Relaxed crystal structures

Sm2BeGa2O7 (P-421m), relaxed in r2SCAN:
{"group": "P-42_1m", "cell": {"a": 7.616, "c": 5.165}, "sites": [["Sm", "4e", 0.1654, 0.6654, 0.4826], ["Be", "2a", 0, 0, 0], ["Ga", "4e", 0.348, 0.848, 0.0284], ["O", "2c", 0, 0.5, 0.8044], ["O", "4e", 0.3644, 0.8644, 0.6776], ["O", "8f", 0.0948, 0.1429, 0.8043]]}
